Relaxed point defects in TlGaO2 (R32)

Each is one defect in a periodic cell, named by the atoms that it adds and removes. Nearby atoms may have rearranged, and its site needn't be the most stable one. Unless it was free, the lattice is the bulk crystal's, which may come from another functional.

O in place of one Ga atom (Ga11O25Tl12, charge -4, atomic moments summing to 0.6 μB), loosely relaxed in r2SCAN:
48
Lattice="-2.7307 7.8827 -4.8413 -5.4613 6.3062 4.8413 5.4613 6.3062 4.8413" pbc="T T T"
O -0.678 10.985 -2.416
O -3.645 9.653 -2.236
O -0.775 7.976 -1.831
Ga 0.159 9.51 -1.684
Tl 0.042 6.02 -0.501
Tl -2.864 11.21 -0.508
Tl -2.732 7.947 -0.393
O -0.162 0.431 -0.199
O -5.597 9.886 -0.07
O -2.643 5.173 0.045
O 0.296 9.866 0.104
Tl 0.179 12.635 0.561
Tl 0.081 2.785 0.687
Tl -6.58 13.225 0.986
Ga -5.417 9.522 1.71
Ga -2.69 4.832 1.847
Ga -2.675 14.205 1.822
Ga 0.021 9.432 1.853
O -0.792 7.804 2.203
O 1.732 11.654 2.305
O 2.115 13.094 2.295
O 1.782 6.118 2.423
O -3.72 9.614 2.41
O -3.428 12.635 2.361
O -3.594 15.704 2.43
O -3.716 6.227 2.459
O -6.442 10.809 2.541
O -0.982 10.826 2.513
O -0.944 14.379 2.496
O 1.702 9.14 2.589
O -1.029 4.92 2.654
Ga 0.053 6.378 3.017
Ga -2.739 11.056 2.991
Ga 0.044 15.889 2.962
Ga 2.836 10.468 3.324
Tl -2.713 7.869 3.947
Tl 0.053 12.529 4.144
Tl -2.568 17.307 4.254
Tl 2.897 7.713 4.531
O 0.102 6.615 4.844
O -2.645 11.158 4.826
Tl -0.02 9.402 5.378
Tl -2.811 14.118 5.467
Ga -2.706 10.984 6.644
O -0.739 14.166 6.816
O 1.926 9.521 7.074
O -0.952 11.16 7.214
Ga -0.04 12.696 7.708

O in place of one Tl atom (Ga12O25Tl11, charge +1), loosely relaxed in r2SCAN:
48
Lattice="-2.7307 7.8827 -4.8413 -5.4613 6.3062 4.8413 5.4613 6.3062 4.8413" pbc="T T T"
Ga -2.719 7.908 -3.037
O -0.941 8.037 -2.609
O -0.815 11.041 -2.287
O -3.538 9.448 -2.24
Tl -0.491 6.484 -0.423
Tl -2.507 9.824 -0.28
O -0.218 9.284 -0.127
O -4.901 9.842 0.106
O -2.423 14.092 0.126
O -2.772 7.741 0.246
Tl -5.2 12.727 0.61
Tl -0.016 12.657 0.617
Tl 0.089 3.22 0.695
Ga -0.049 9.432 1.727
Ga -2.742 4.688 1.83
Ga -5.532 9.528 1.852
O -1.572 10.532 1.851
Ga -2.572 14.234 1.954
O 1.628 9.692 2.312
O -1.025 4.951 2.414
O 1.775 6.185 2.416
Tl -2.762 7.891 2.371
O -6.544 10.941 2.351
O 1.946 12.676 2.415
O -3.624 15.713 2.376
O -0.77 17.325 2.442
O -3.448 12.719 2.571
O -0.838 14.393 2.62
O -3.779 6.027 2.729
O -0.633 7.894 2.656
O -3.969 9.612 2.903
Ga -5.386 15.747 2.853
Ga 2.658 11.068 2.979
Ga 0.111 15.881 3.132
Ga 0.078 6.198 3.161
Ga -2.827 11.11 3.158
Tl -2.672 17.336 4.188
Tl 2.642 8.013 4.304
Tl 0.499 12.869 4.506
O 2.586 10.956 4.836
O 4.997 6.54 4.888
O -2.44 11.038 4.929
Tl -0.152 9.532 5.334
Tl -2.779 14.013 5.417
Ga -2.716 11.003 6.759
O -0.724 14.146 7.032
O -0.976 11.087 7.386
Ga -0.147 12.634 7.941

O in place of one Tl atom (Ga12O25Tl11, charge -1), loosely relaxed in r2SCAN:
48
Lattice="-2.7307 7.8827 -4.8413 -5.4613 6.3062 4.8413 5.4613 6.3062 4.8413" pbc="T T T"
Ga -2.795 7.941 -2.817
O -3.805 9.531 -2.782
O -0.689 10.937 -2.37
O -0.974 7.905 -2.272
Ga 0.083 9.358 -1.814
O -3.245 8.135 -0.73
Tl -2.827 10.695 -0.52
O -2.413 5.143 0.007
O -0.039 9.137 0.052
O -8.086 14.225 0.084
Tl -1.639 7.378 0.279
Tl 0.09 3.332 0.497
Tl 0.007 12.539 0.697
Tl -5.442 12.608 0.912
Ga -5.389 9.377 1.743
Ga -2.644 14.161 1.831
Ga -2.692 4.748 1.858
Ga 0.085 9.42 1.901
O -0.674 7.681 2.218
O 1.984 12.484 2.213
O -0.944 4.773 2.447
O -3.664 6.192 2.429
O -3.651 9.542 2.362
O -6.365 10.812 2.422
O -0.958 10.812 2.436
O -3.388 12.592 2.408
O -0.879 14.293 2.373
O 1.824 6.085 2.488
O -3.619 15.61 2.481
O 1.79 9.555 2.57
Ga 0.024 15.815 2.921
Ga -2.716 10.996 3.045
Ga 2.839 11.041 2.987
Ga 0.083 6.146 3.079
Tl -2.785 7.811 4.115
Tl 2.867 7.793 4.209
Tl -2.578 17.313 4.324
Tl 0.33 12.813 4.379
O 0.027 6.517 4.848
O -0.206 15.904 4.753
O -2.743 11.05 4.892
Tl -2.779 13.895 5.328
Tl -0.054 9.435 5.447
Ga -2.649 10.935 6.731
O 1.916 9.482 7.109
O -0.709 14.102 7.175
O -0.902 11.099 7.316
Ga 0.053 12.574 7.926

O in place of one Tl atom (Ga12O25Tl11, charge -3), loosely relaxed in r2SCAN:
48
Lattice="-2.7307 7.8827 -4.8413 -5.4613 6.3062 4.8413 5.4613 6.3062 4.8413" pbc="T T T"
Ga -2.744 7.864 -2.699
O -0.852 8.081 -2.684
O -3.831 9.437 -2.62
Ga 0.068 9.471 -1.91
O -2.732 7.861 -0.711
Tl -0.669 6.715 -0.27
Tl -2.718 10.22 -0.251
O 0.05 9.353 -0.057
O 2.625 14.121 0.153
Tl 0.065 3.169 0.686
Tl -5.356 12.623 0.714
Tl -0.045 12.575 0.728
Ga -0.013 9.387 1.799
Ga -2.693 14.259 1.806
Ga -2.754 4.742 1.852
Ga -5.463 9.453 1.868
O 1.911 12.434 2.241
O 1.992 3.157 2.41
O -0.996 4.842 2.355
O -0.752 7.8 2.358
O 1.743 9.462 2.387
O -3.725 9.697 2.414
O -0.988 10.828 2.412
O -6.49 10.874 2.426
O -3.446 12.697 2.422
O -0.944 14.361 2.356
O -3.619 15.733 2.437
O -3.744 6.173 2.476
O 1.775 6.175 2.472
O -0.853 17.403 2.494
Ga 0.008 6.234 3.018
Ga 2.684 10.937 2.99
Ga -0.033 15.829 3.004
Ga -2.712 11.127 3.051
Tl -2.705 7.914 3.959
Tl 2.747 7.84 4.288
Tl -2.714 17.384 4.318
Tl 0.719 13.009 4.632
O -0.094 6.432 4.828
O 2.58 10.874 4.847
O -2.646 11.135 4.883
O -0.097 15.695 4.853
Tl -2.671 14.05 5.324
Tl -0.024 9.625 5.372
Ga -2.696 11.041 6.717
O -0.953 11.158 7.322
O -0.747 14.174 7.337
Ga -0.003 12.602 8.022

O in place of one Tl atom (Ga12O25Tl11, charge -2, atomic moments summing to 0.8 μB), loosely relaxed in r2SCAN:
48
Lattice="-2.7307 7.8827 -4.8413 -5.4613 6.3062 4.8413 5.4613 6.3062 4.8413" pbc="T T T"
Ga -2.721 7.868 -2.729
O -0.84 8.054 -2.672
O -3.818 9.407 -2.589
Ga 0.065 9.471 -1.918
O -2.582 7.917 -0.677
Tl -0.482 6.66 -0.316
Tl -2.694 10.387 -0.299
O 0.068 9.361 -0.072
O 2.674 14.082 0.154
Tl 0.039 3.128 0.683
Tl -5.373 12.629 0.688
Tl -0.04 12.593 0.784
Ga -0.045 9.373 1.781
Ga -2.714 14.253 1.799
Ga -2.766 4.711 1.869
Ga -5.485 9.449 1.894
O -1.009 4.821 2.35
O -0.781 7.778 2.325
O 1.954 3.14 2.389
O -3.797 6.179 2.383
O 1.706 9.456 2.401
O -3.753 9.702 2.44
O -1.017 10.822 2.382
O -6.54 10.868 2.402
O 1.862 12.495 2.37
O -3.483 12.692 2.413
O -0.969 14.331 2.372
O -3.628 15.743 2.413
O 1.755 6.171 2.468
O -0.848 17.373 2.513
Ga -0.015 6.229 3.009
Ga 2.64 10.932 2.982
Ga -0.04 15.787 3
Ga -2.726 11.134 3.052
Tl -2.711 7.919 3.939
Tl 2.68 7.813 4.245
Tl -2.769 17.364 4.3
O -0.102 6.433 4.819
Tl 1.08 13.186 4.802
O 2.48 11.023 4.851
O -2.599 11.158 4.886
O -0.002 15.557 4.863
Tl -2.638 14.038 5.314
Tl -0.068 9.626 5.352
Ga -2.72 11.032 6.719
O -0.977 11.134 7.341
O -0.769 14.159 7.334
Ga -0.038 12.589 8.023

Ga in place of one O atom (Ga13O23Tl12, charge +1), loosely relaxed in r2SCAN:
48
Lattice="-2.7307 7.8827 -4.8413 -5.4613 6.3062 4.8413 5.4613 6.3062 4.8413" pbc="T T T"
Ga -2.659 7.918 -3.006
O -3.774 9.294 -2.47
O -0.948 8.091 -2.239
Ga 0.052 9.628 -1.951
Tl -0.001 6.366 -0.764
Tl -2.733 10.671 -0.494
O 0.297 10.389 -0.28
O -2.657 4.83 0.061
O -5.226 9.574 0.054
O -2.559 13.783 0.108
Tl -3.204 7.432 0.434
Tl -5.45 12.574 0.534
Tl 0.022 12.96 0.473
Tl -0.143 3.117 0.62
Ga 0.067 9.865 1.483
Ga -0.746 7.648 1.641
O 1.968 3.09 1.944
Ga -2.757 4.566 1.889
Ga -5.399 9.465 1.901
Ga -2.767 14.087 1.905
O 1.745 9.733 2.336
O -0.995 11.169 2.318
O -3.672 15.628 2.338
O -0.876 17.178 2.299
O -3.737 6.06 2.435
O 1.692 6.057 2.475
O -6.332 10.953 2.535
O -3.678 12.563 2.514
O 2.079 12.674 2.483
O -3.666 9.515 2.578
O -1.08 4.398 2.685
O -1.087 14.235 2.675
Ga -2.728 11.032 3.006
Ga 2.79 11.078 3.048
Ga -0.079 5.903 3.136
Ga -0.04 15.715 3.053
Tl 2.6 8.003 4.076
Tl -0.163 12.49 4.135
Tl -2.83 7.78 4.262
Tl -2.717 17.349 4.282
O -5.159 6.487 4.847
O -2.403 11.352 4.794
Tl -0.056 9.397 5.5
Tl -2.725 14.192 5.472
Ga -2.705 11.046 6.589
O -0.772 14.167 7.209
O -0.999 11.101 7.351
Ga -0.024 12.582 7.874

Ga in place of one O atom (Ga13O23Tl12, charge +3), relaxed in r2SCAN:
48
Lattice="-2.7307 7.8827 -4.8413 -5.4613 6.3062 4.8413 5.4613 6.3062 4.8413" pbc="T T T"
Ga -2.811 7.77 -3.056
O -3.784 9.238 -2.504
O -1.113 7.884 -2.275
O -0.801 10.977 -2.324
Ga -0.103 9.357 -1.735
Tl 0.092 6.201 -0.653
Tl -2.93 10.972 -0.651
Tl -0.53 13.1 0.047
O -8.022 14.087 -0.03
O -2.613 14.111 -0.011
O 0.012 9.534 0.176
Tl -2.881 7.868 0.537
Tl 0.118 3.188 0.731
Tl -5.522 12.571 0.658
Ga 0.616 11.096 1.267
Ga -2.754 4.703 1.847
Ga -5.439 9.379 1.86
Ga -2.814 14.122 1.883
Ga -0.135 8.771 2.016
O 1.627 9.709 2.237
O 1.844 12.374 2.238
O -3.764 6.195 2.281
O -0.993 4.935 2.38
O -3.667 9.428 2.415
O -0.888 10.545 2.436
O -6.398 10.871 2.419
O -3.452 12.462 2.398
O -1.033 14.258 2.382
O -3.829 15.536 2.458
O 1.817 6.014 2.593
O -0.763 17.331 2.562
Ga -0.009 6.4 2.941
Ga -2.677 10.89 2.983
Ga -0.039 15.674 3.03
Ga 2.802 10.959 3.058
Tl -2.707 17.323 4.054
Tl -2.906 7.726 4.279
Tl -0.14 12.612 4.27
Tl 2.957 8.119 4.445
O 2.689 10.713 4.85
O -2.689 10.874 4.825
O 0.103 15.456 4.866
Tl -0.047 9.373 5.402
Tl -2.698 14.148 5.523
Ga -2.693 10.914 6.648
O -0.934 11.06 7.22
O -0.841 14.172 7.351
Ga -0.03 12.566 7.821

Ga in place of one O atom (Ga13O23Tl12, charge -1), relaxed in r2SCAN:
48
Lattice="-2.7307 7.8827 -4.8413 -5.4613 6.3062 4.8413 5.4613 6.3062 4.8413" pbc="T T T"
Ga -2.658 7.947 -2.977
O -3.781 9.329 -2.474
O -0.975 8.049 -2.167
Ga 0.067 9.553 -1.893
Tl 0.055 6.307 -0.564
Tl -2.637 10.779 -0.509
O 0.348 10.258 -0.213
O -2.757 4.843 0.051
O -5.506 9.896 0.061
O -2.529 13.623 0.167
Tl -3.286 7.646 0.382
Tl -0.152 3.123 0.628
Tl -5.403 12.601 0.605
Tl 0.05 12.893 0.577
Ga 0.099 9.72 1.573
Ga -0.98 7.641 1.707
Ga -2.724 4.657 1.892
Ga -5.426 9.497 1.869
Ga -2.709 14.078 1.939
O 1.946 3.045 2.066
O -1.011 11.124 2.23
O 1.85 9.754 2.318
O -3.669 15.6 2.326
O 2.075 12.661 2.389
O 1.732 6.041 2.512
O -3.76 6.082 2.48
O -3.684 9.532 2.506
O -3.634 12.582 2.543
O -6.3 10.98 2.611
O -1.039 4.49 2.676
O -1.03 14.261 2.699
Ga -2.713 11.028 2.986
Ga 2.821 11.126 3.056
Ga -0.03 15.769 3.089
Ga -0.047 6.043 3.197
Tl 2.563 7.971 4.051
Tl -2.834 7.798 4.208
Tl -0.118 12.304 4.274
Tl -2.716 17.397 4.31
O -2.593 11.227 4.808
O -5.185 6.541 4.868
Tl -2.694 14.196 5.439
Tl 0.008 9.363 5.454
Ga -2.727 10.997 6.627
O 1.895 9.352 7.117
O -0.771 14.195 7.215
O -1.01 11.126 7.345
Ga -0.041 12.604 7.892

Ga in place of one O atom (Ga13O23Tl12, charge -3), loosely relaxed in r2SCAN:
48
Lattice="-2.7307 7.8827 -4.8413 -5.4613 6.3062 4.8413 5.4613 6.3062 4.8413" pbc="T T T"
Ga -2.715 7.9 -2.975
O -3.758 9.345 -2.514
O -1.038 7.991 -2.157
Ga 0.063 9.464 -1.917
Tl -2.681 10.763 -0.53
Tl -0.017 6.245 -0.294
O 0.458 9.887 -0.166
O -2.575 4.91 0.046
O -5.598 9.75 -0.034
O 2.688 14.02 0.036
O -2.465 13.449 0.111
Tl -0.115 3.093 0.534
Tl 0.043 12.751 0.459
Tl -2.943 7.742 0.657
Tl -5.409 12.694 0.75
Ga 0.097 9.689 1.663
Ga -5.477 9.531 1.793
Ga -2.69 14.106 1.826
Ga -2.708 4.665 1.881
O -3.753 15.6 2.072
O -0.936 11.221 2.217
O 1.891 9.733 2.349
O 1.905 3.101 2.352
O 1.746 6.045 2.353
O -3.751 9.712 2.366
O -6.371 11.031 2.438
O -3.765 6.057 2.49
O 1.953 12.657 2.463
O -0.976 14.324 2.475
O -0.995 4.452 2.605
Ga -1.067 7.937 2.576
O -3.516 12.685 2.673
Ga -2.646 11.067 2.965
Ga 2.818 11.146 3.048
Ga -0.022 15.809 2.986
Ga -0.003 5.991 3.141
Tl 2.464 7.917 4.123
Tl -2.685 17.398 4.175
Tl 0.054 12.705 4.264
Tl -2.989 7.985 4.39
O -2.54 10.808 4.799
Tl -0.059 9.641 5.054
Tl -2.766 14.201 5.456
Ga -2.702 10.943 6.628
O 1.9 9.381 7.062
O -0.737 14.224 7.248
O -0.995 11.137 7.285
Ga -0.042 12.605 7.883

Ga in place of one O atom (Ga13O23Tl12, charge +2, atomic moments summing to 0.7 μB), loosely relaxed in r2SCAN:
48
Lattice="-2.7307 7.8827 -4.8413 -5.4613 6.3062 4.8413 5.4613 6.3062 4.8413" pbc="T T T"
Ga -2.778 7.795 -3.03
O -3.731 9.281 -2.481
O -1.057 7.854 -2.318
O -0.792 10.942 -2.287
Ga -0.07 9.314 -1.744
Tl 0.038 6.129 -0.635
Tl -2.793 11.089 -0.546
O -5.308 9.206 0.012
O -2.627 14.032 0.009
O -8.034 14.13 -0.021
O -0.04 9.335 0.169
Tl -0.153 13.396 0.171
Tl -2.916 7.892 0.536
Tl -5.518 12.546 0.655
Tl 0.061 3.139 0.793
Ga 0.456 11 1.133
Ga -2.754 4.727 1.844
Ga -5.476 9.366 1.843
Ga -2.78 14.085 1.881
Ga -0.144 8.705 2.072
O 1.572 9.76 2.203
O -3.759 6.201 2.337
O 1.853 12.497 2.332
O -0.994 4.9 2.408
O 1.774 6.052 2.412
O -0.963 10.452 2.41
O -6.449 10.843 2.402
O -3.439 12.443 2.438
O -1.014 14.276 2.425
O -3.73 9.412 2.456
O -3.789 15.511 2.475
O -0.754 17.329 2.493
Ga 0.015 6.349 2.987
Ga -2.707 10.851 3.014
Ga 2.742 11.023 3.022
Ga 0.002 15.714 3.016
Tl -2.682 17.313 4.092
Tl 2.883 8.251 4.224
Tl -0.096 12.582 4.197
Tl -2.914 7.726 4.299
O -2.655 10.794 4.848
O 2.646 10.954 4.84
Tl -0.058 9.361 5.433
Tl -2.743 14.095 5.456
Ga -2.717 10.892 6.677
O -0.951 11.04 7.255
O -0.855 14.123 7.271
Ga -0.037 12.551 7.824

Ga in place of one O atom (Ga13O23Tl12, charge -2, atomic moments summing to 0.5 μB), loosely relaxed in r2SCAN:
48
Lattice="-2.7307 7.8827 -4.8413 -5.4613 6.3062 4.8413 5.4613 6.3062 4.8413" pbc="T T T"
Ga -2.693 7.919 -2.962
O -3.772 9.336 -2.475
O -1.019 8.025 -2.138
Ga 0.049 9.514 -1.888
Tl -2.68 10.799 -0.521
Tl 0.015 6.138 -0.375
O 0.35 10.213 -0.2
O -2.679 4.874 0.047
O -5.489 9.875 0.02
O -2.504 13.64 0.145
Tl -3.188 7.681 0.431
Tl 0.037 12.865 0.512
Tl -0.087 3.036 0.566
Tl -5.422 12.668 0.724
Ga 0.048 9.756 1.607
Ga -5.46 9.49 1.826
Ga -2.679 4.674 1.892
Ga -0.991 7.723 1.887
Ga -2.701 14.101 1.917
O 1.922 3.045 2.128
O -1.02 11.214 2.216
O -3.689 15.615 2.291
O 1.802 9.751 2.358
O 2 12.65 2.403
O 1.805 6.024 2.505
O -3.75 6.066 2.492
O -3.742 9.6 2.491
O -6.38 10.964 2.488
O -0.977 4.494 2.628
O -3.609 12.633 2.567
O -1.02 14.291 2.664
Ga -2.722 11.059 2.979
Ga 2.793 11.129 3.043
Ga -0.025 15.792 3.058
Ga 0.015 6.047 3.161
Tl -2.731 7.839 4.138
Tl 2.577 7.985 4.093
Tl -0.095 12.419 4.249
Tl -2.697 17.363 4.297
O -2.511 11.146 4.808
O -5.339 6.408 4.876
Tl 0.002 9.44 5.395
Tl -2.817 14.166 5.484
Ga -2.692 10.951 6.624
O 1.919 9.377 7.088
O -0.764 14.168 7.192
O -0.975 11.083 7.328
Ga -0.033 12.582 7.885

Ga in place of one Tl atom (Ga13O24Tl11, charge +2), loosely relaxed in r2SCAN:
48
Lattice="-2.7307 7.8827 -4.8413 -5.4613 6.3062 4.8413 5.4613 6.3062 4.8413" pbc="T T T"
Ga -2.756 7.873 -3.053
O -0.989 8.123 -2.492
O -3.77 9.329 -2.506
Ga -0.027 9.468 -1.635
Tl -0.1 6.325 -0.627
Tl -2.799 10.773 -0.637
O -2.587 4.734 -0.052
O -5.408 9.673 -0.083
O 0.147 9.55 0.123
Tl -0.109 3.196 0.53
Tl -5.457 12.474 0.51
Tl -0.06 12.561 0.658
Ga -5.45 9.438 1.724
Ga -2.701 4.75 1.756
Ga -2.771 14.152 1.804
Ga 0.011 9.459 1.922
O 2.052 3.068 2.274
O -3.673 6.335 2.266
O -0.917 7.819 2.302
O -3.6 9.476 2.303
O -3.528 12.525 2.288
O 1.98 12.563 2.337
O -3.86 15.595 2.301
O 1.708 6.186 2.422
O -6.38 10.896 2.383
O -1.045 14.319 2.435
O -1.016 4.796 2.492
O 1.758 9.483 2.509
O -0.94 10.905 2.523
Ga -2.735 7.881 2.584
Ga -0.063 15.809 2.919
Ga -0.025 6.234 3.042
Ga 2.767 10.99 2.956
Ga -2.7 11.059 3.028
Tl 2.711 7.799 4.212
Tl 0.177 12.739 4.226
Tl -2.772 17.374 4.186
O -5.274 6.333 4.796
O -0.131 6.557 4.827
O -2.875 11.041 4.826
Tl -2.712 7.841 5.193
Tl 0.079 9.538 5.383
Tl -2.761 14.17 5.409
Ga -2.738 11.054 6.653
O 1.889 9.532 7.188
O -0.967 11.192 7.216
O -0.751 14.204 7.19
Ga -0.02 12.645 7.831

Ga in place of one Tl atom (Ga13O24Tl11, charge +1, atomic moments summing to 0.7 μB), loosely relaxed in r2SCAN:
48
Lattice="-2.7307 7.8827 -4.8413 -5.4613 6.3062 4.8413 5.4613 6.3062 4.8413" pbc="T T T"
Ga -2.752 7.861 -3.01
O -3.764 9.334 -2.506
O -0.744 11.03 -2.422
O -1.086 8.021 -2.195
Ga -0.003 9.466 -1.708
Tl -0.16 6.327 -0.57
Tl -2.761 10.785 -0.63
O -2.556 4.727 -0.084
O -5.514 9.641 -0.107
O 0.152 9.708 0.073
Tl -0.03 3.203 0.552
Tl -5.436 12.456 0.566
Tl -0.07 12.553 0.592
Ga -2.704 4.747 1.727
Ga -5.466 9.437 1.703
Ga -2.754 14.17 1.817
Ga 0.014 9.467 1.861
O -3.699 6.319 2.175
O -0.865 7.798 2.16
O -3.607 9.539 2.167
O -3.506 12.545 2.3
O 1.943 12.547 2.319
O -6.392 10.899 2.364
O -1.001 14.302 2.385
O -1.015 4.804 2.468
O 1.715 6.199 2.45
Ga -2.724 7.91 2.533
O 1.758 9.482 2.48
O -0.944 10.889 2.526
O -3.707 15.614 2.508
Ga 2.759 10.99 2.93
Ga -0.062 15.808 2.899
Ga -0.038 6.259 3.025
Ga -2.713 11.047 3.027
Tl 2.729 7.842 4.197
Tl 0.148 12.708 4.198
Tl -2.747 17.352 4.225
O -5.212 6.348 4.828
O -0.151 6.569 4.826
O -2.872 11.037 4.841
Tl -2.755 7.71 5.155
Tl 0.008 9.496 5.428
Tl -2.775 14.135 5.397
Ga -2.744 11.054 6.681
O 1.893 9.525 7.154
O -0.968 11.208 7.239
O -0.748 14.206 7.215
Ga 0.01 12.647 7.846

Tl in place of one O atom (Ga12O23Tl13, charge +1), loosely relaxed in r2SCAN:
48
Lattice="-2.7307 7.8827 -4.8413 -5.4613 6.3062 4.8413 5.4613 6.3062 4.8413" pbc="T T T"
Ga -2.657 7.923 -3.011
O -3.812 9.273 -2.508
O -0.981 8.103 -2.198
Ga 0.039 9.622 -1.946
Tl -0.034 6.363 -0.648
Tl -2.742 10.574 -0.445
O 0.31 10.461 -0.315
O -2.648 4.816 0.053
O -5.242 9.682 0.053
O -2.454 13.594 0.22
Tl -3.171 7.414 0.324
Tl 0.052 13.072 0.523
Tl -0.176 3.132 0.619
Tl -5.435 12.53 0.574
Ga 0.061 10.065 1.459
O 1.991 3.075 1.902
Ga -2.753 4.572 1.89
Ga -5.382 9.459 1.893
Ga -2.776 14.063 1.962
Tl -0.802 7.835 2.119
O 1.72 9.791 2.319
O -1.044 11.318 2.291
O -3.691 15.619 2.305
O -3.691 6.073 2.437
O 1.697 6.011 2.506
O -6.333 10.932 2.53
O 2.1 12.677 2.483
O -3.659 9.51 2.589
O -3.721 12.579 2.562
O -1.078 4.35 2.691
O -1.117 14.261 2.759
Ga -2.758 11.05 3.015
Ga 2.812 11.09 3.044
Ga -0.052 15.739 3.067
Ga -0.012 5.755 3.265
Tl 2.642 8.041 4.044
Tl -0.216 12.491 4.205
Tl -2.705 17.372 4.284
Tl -2.938 7.796 4.414
O -5.155 6.487 4.839
O -2.394 11.349 4.798
Tl -0.041 9.377 5.47
Tl -2.737 14.215 5.473
Ga -2.679 11.033 6.594
O 1.839 9.3 7.113
O -0.745 14.154 7.192
O -0.964 11.093 7.338
Ga 0.016 12.579 7.853

Tl in place of one O atom (Ga12O23Tl13, charge +3), loosely relaxed in r2SCAN:
48
Lattice="-2.7307 7.8827 -4.8413 -5.4613 6.3062 4.8413 5.4613 6.3062 4.8413" pbc="T T T"
O -3.727 9.299 -2.354
O -0.989 8.029 -2.348
O -0.779 11.077 -2.346
Ga -2.713 7.875 -1.819
Ga 0.021 9.499 -1.776
Tl -2.854 11.088 -0.568
Tl 0.098 6.233 -0.536
O -2.647 4.77 0.017
O -5.527 9.628 -0.022
O -0.002 9.475 0.061
Tl -0.143 12.536 0.459
Tl -0.024 3.205 0.74
Tl -5.464 12.588 0.733
Tl -2.561 7.88 0.839
Ga -2.72 4.676 1.828
Ga -5.431 9.492 1.794
Ga 0.036 9.487 1.879
Ga -2.729 14.162 1.851
O -3.696 6.219 2.302
O -3.623 9.502 2.309
O 1.721 6.235 2.358
O -0.841 7.916 2.444
O -3.53 12.572 2.374
O -0.989 4.827 2.482
O 1.791 9.552 2.453
O -6.37 10.937 2.467
O -0.938 10.992 2.454
O 1.936 12.598 2.538
O -0.972 14.2 2.512
O -3.682 15.65 2.451
Ga -0.012 6.31 3.027
Ga -2.749 11.006 2.977
Ga 2.798 10.996 3.049
Ga -0.049 15.75 3.007
Tl -0.061 12.551 3.965
Tl 2.696 7.878 4.105
Tl -2.684 17.3 4.143
Tl -2.737 7.979 4.315
Tl 5.383 6.307 4.82
O -2.834 10.934 4.799
O 0.145 6.368 4.86
Tl 0.006 9.314 5.404
Tl -2.805 14.276 5.392
Ga -2.781 11.047 6.631
Ga 0.007 12.619 6.619
O 1.896 9.408 7.18
O -0.997 11.201 7.172
O -0.729 14.191 7.176

Tl in place of one O atom (Ga12O23Tl13, charge -1), loosely relaxed in r2SCAN:
48
Lattice="-2.7307 7.8827 -4.8413 -5.4613 6.3062 4.8413 5.4613 6.3062 4.8413" pbc="T T T"
Ga -2.641 7.963 -2.972
O -3.793 9.32 -2.457
O -0.959 8.071 -2.18
Ga 0.065 9.577 -1.902
Tl 0.135 6.259 -0.604
Tl -2.617 10.74 -0.461
O 0.333 10.401 -0.269
O -5.476 9.919 0.071
O -2.489 13.544 0.206
Tl -3.507 7.606 0.253
Tl -0.23 3.121 0.642
Tl -5.409 12.591 0.576
Tl 0.07 13.019 0.61
Ga 0.157 9.855 1.517
Tl -1.089 7.692 1.677
Ga -2.755 4.661 1.902
Ga -5.424 9.492 1.878
O 1.942 3.031 2.003
Ga -2.709 14.049 1.959
O 1.896 9.815 2.248
O -1.017 11.183 2.225
O 2.101 12.695 2.45
O -3.665 15.568 2.363
O 1.683 6.016 2.511
O -3.793 6.078 2.486
O -3.678 9.501 2.512
O -3.649 12.544 2.504
O -6.283 10.976 2.614
O -1.074 4.462 2.702
O -1.047 14.258 2.735
Ga -2.721 11.003 2.964
Ga 2.848 11.149 3.074
Ga -0.046 15.77 3.1
Ga -0.059 5.978 3.257
Tl 2.519 7.995 3.983
Tl -2.915 7.808 4.327
Tl -0.193 12.148 4.346
Tl -2.719 17.442 4.296
O -2.632 11.266 4.789
O -5.212 6.529 4.871
O 2.64 11.088 4.896
Tl -2.667 14.218 5.39
Tl 0.019 9.254 5.458
Ga -2.755 10.996 6.616
O 1.875 9.343 7.122
O -0.79 14.201 7.214
O -1.042 11.137 7.335
Ga -0.068 12.607 7.892

Tl in place of one O atom (Ga12O23Tl13, charge +2, atomic moments summing to 0.6 μB), loosely relaxed in r2SCAN:
48
Lattice="-2.7307 7.8827 -4.8413 -5.4613 6.3062 4.8413 5.4613 6.3062 4.8413" pbc="T T T"
O -0.961 8.047 -2.39
O -3.72 9.311 -2.371
O -0.787 11.08 -2.346
Ga -2.688 7.885 -1.809
Ga 0.031 9.508 -1.79
Tl -2.846 11.069 -0.564
Tl 0.061 6.264 -0.543
O -2.682 4.753 0.018
O 0.021 9.475 0.046
O -5.542 9.619 -0.023
Tl -0.133 12.521 0.476
Tl -0.01 3.198 0.716
Tl -5.465 12.583 0.719
Tl -2.64 7.858 0.883
Ga -2.717 4.674 1.837
Ga -5.454 9.485 1.802
Ga -2.736 14.178 1.845
Ga 0.035 9.469 1.867
O -3.663 9.532 2.343
O -0.967 4.81 2.449
O -3.696 6.174 2.4
O 1.729 6.236 2.366
O -0.815 7.901 2.446
O 1.794 9.548 2.44
O -0.964 10.951 2.434
O -3.535 12.592 2.391
O -6.376 10.939 2.476
O 1.974 12.602 2.474
O -0.977 14.235 2.464
O -3.67 15.675 2.45
Ga -0.008 6.298 3.018
Ga -2.756 11.02 2.989
Ga 2.788 11.002 3.039
Ga -0.04 15.753 2.999
Tl -0.011 12.565 3.929
Tl 2.692 7.879 4.125
Tl -2.678 17.313 4.148
Tl -2.712 7.979 4.315
Tl 5.413 6.293 4.825
O -2.842 10.95 4.814
O 0.103 6.341 4.853
Tl 0.003 9.349 5.398
Tl -2.783 14.249 5.4
Ga -2.773 11.049 6.647
Ga 0.015 12.622 6.619
O 1.894 9.413 7.191
O -1 11.197 7.199
O -0.758 14.193 7.197
